Relaxed structures from a DFT study of HNMe2 adsorbed on bare InP(110)

They can include metastable forms and reference structures, such as a clean host or a free molecule. Learned potentials proposed many of the starting structures, and made any amorphous part.

A slab (C2H7In30NP30), relaxed in r2SCAN+rVV10 with the first 24 atoms held:
70
Lattice="12.4857 0 0 0 11.7716 0 0 0 30" pbc="T T F"
P 2.082 1.655 5
P 6.243 1.657 5.001
P 10.404 1.655 5
P 2.081 7.543 5.002
P 6.243 7.545 5.001
P 10.405 7.543 5.002
In 0 0.414 5.651
In 4.163 0.413 5.651
In 8.323 0.413 5.651
In 0 6.3 5.651
In 4.162 6.301 5.651
In 8.323 6.301 5.651
In 2.083 2.927 7.23
In 6.243 2.928 7.231
In 10.403 2.927 7.23
In 2.08 8.813 7.234
In 6.243 8.815 7.232
In 10.406 8.813 7.234
P 0 4.403 7.308
P 4.162 4.407 7.311
P 8.323 4.407 7.311
P 0 10.293 7.313
P 4.161 10.292 7.313
P 8.325 10.292 7.313
In 0 0.011 9.393
In 4.162 0.016 9.395
In 8.324 0.01 9.393
P 2.079 1.508 9.387
P 6.246 1.508 9.387
P 10.405 1.512 9.394
In 4.162 5.894 9.385
In 8.326 5.893 9.391
In 12.484 5.89 9.388
P 2.079 7.387 9.386
P 6.245 7.389 9.385
P 10.406 7.394 9.393
P 4.163 4.382 11.449
In 10.405 2.945 11.544
P 0.016 4.403 11.467
P 8.309 4.404 11.469
In 2.099 8.826 11.522
In 6.226 8.827 11.522
In 10.406 8.825 11.542
P 0.006 10.296 11.48
P 4.162 10.315 11.461
P 8.32 10.295 11.48
In 2.092 2.894 11.563
In 6.234 2.894 11.564
In 0.005 0.436 13.129
In 8.321 0.436 13.129
In 4.163 6.268 13.094
In 8.33 6.302 13.118
In 12.48 6.301 13.116
In 4.163 0.246 13.355
P 2.089 1.65 13.784
P 6.237 1.65 13.784
P 10.406 1.669 13.774
P 2.096 7.529 13.753
P 6.228 7.531 13.754
P 10.406 7.55 13.78
H 4.169 9.565 14.66
N 4.164 10.477 15.122
H 2.074 10.382 15.313
H 6.254 10.398 15.325
C 2.944 10.562 15.942
C 5.379 10.571 15.949
H 2.872 11.56 16.374
H 5.441 11.569 16.382
H 2.96 9.817 16.742
H 5.364 9.824 16.748
